Relaxed structures: Cu5Zn8 with Al on 3 of 16 Zn sites

The cell and atoms relaxed within their starting symmetry. The learned potential PET-MAD chose the sites of any additives.

The crystal (Al3Cu10Zn13), relaxed in r2SCAN:
{"group": "R3m", "cell": {"a": 12.347, "c": 7.651}, "sites": [["Al", "9b", 0.0776, 0.1552, 0.9205], ["Cu", "3a", 0, 0, 0.6682], ["Cu", "9b", 0.096, 0.548, 0.8963], ["Cu", "9b", 0.2165, 0.4331, 0.4224], ["Cu", "9b", 0.2172, 0.4343, 0.7789], ["Zn", "3a", 0, 0, 0.196], ["Zn", "9b", 0.0981, 0.5491, 0.2583], ["Zn", "9b", 0.1717, 0.0858, 0.4332], ["Zn", "18c", 0.0008, 0.3584, 0.6678]]}
